Relaxed structures from a DFT study of the gas-phase reaction Al(CH3CH(CH3)O)(CH3)2 + Si(OOH)(OSiH3)3 → Al(OOSi(OSiH3)3)(CH3CH(CH3)O)(CH3) + CH4; second reactant: a molecular model of a hydroperoxide, surface modeled: silica

They can include metastable forms and fragments. Learned potentials proposed many of the starting structures.

A free molecule (1 Al, 4 C, 19 H, 6 O and 4 Si atoms, singlet), relaxed in ωB97X-D3(BJ):
34
pbc="F F F"
Al 0.375 -1.201 0.836
C 1.342 -2.869 1.003
H 2.33 -2.829 0.516
H 0.775 -3.699 0.55
H 1.509 -3.134 2.061
C -3.639 -0.663 1.285
H -3.794 -1.51 1.973
H -3.821 -1.019 0.259
H -4.378 0.12 1.519
C -2.216 -0.135 1.422
H -2.089 0.718 0.725
C -1.918 0.364 2.833
H -0.892 0.76 2.893
H -2.611 1.17 3.123
H -2.021 -0.462 3.554
O -1.315 -1.167 1.063
O 1.371 0.248 1.272
O 0.664 1.421 0.717
Si 1.079 1.008 -0.817
O 2.65 0.997 -1.142
Si 3.991 0.603 -0.242
H 5.151 0.823 -1.14
H 4.098 1.486 0.94
H 3.937 -0.822 0.155
O 0.424 -0.534 -1.007
Si -0.883 -0.953 -2
H -1.112 -2.393 -1.771
H -2.061 -0.127 -1.674
H -0.443 -0.702 -3.391
O 0.298 1.939 -1.876
Si 0.718 2.927 -3.135
H 1.318 2.114 -4.221
H 1.688 3.947 -2.671
H -0.524 3.576 -3.613

The reactants' complex (1 Al, 5 C, 23 H, 6 O and 4 Si atoms, singlet), relaxed in ωB97X-D3(BJ):
39
pbc="F F F"
Al 0.185 -0.639 1.147
C 0.194 0.179 2.93
H 0.288 1.279 2.885
H 0.988 -0.202 3.598
H -0.756 -0.028 3.453
C 0.954 -2.395 0.775
H 0.545 -3.172 1.445
H 2.049 -2.403 0.906
H 0.745 -2.719 -0.259
C -2.63 -2.385 0.788
H -2.194 -2.467 1.798
H -3.635 -2.834 0.817
H -2.005 -2.964 0.093
C -2.709 -0.926 0.358
H -3.134 -0.878 -0.662
C -3.554 -0.072 1.293
H -3.148 -0.105 2.316
H -3.559 0.976 0.957
H -4.593 -0.436 1.319
O -1.395 -0.378 0.275
O 2.95 0.257 1.366
H 2.615 0.353 2.273
O 2.795 1.609 0.891
Si 1.983 1.459 -0.552
O 1.664 2.971 -0.965
Si 1.189 3.844 -2.285
H -0.278 4.043 -2.248
H 1.871 5.158 -2.196
H 1.592 3.155 -3.533
O 2.85 0.673 -1.652
Si 2.859 -0.787 -2.417
H 3.737 -1.726 -1.679
H 1.479 -1.33 -2.475
H 3.378 -0.576 -3.789
O 0.617 0.584 -0.222
Si -0.826 0.577 -1.269
H -1.881 1.6 -1.047
H -0.017 1.302 -2.338
H -1.212 -0.6 -2.095
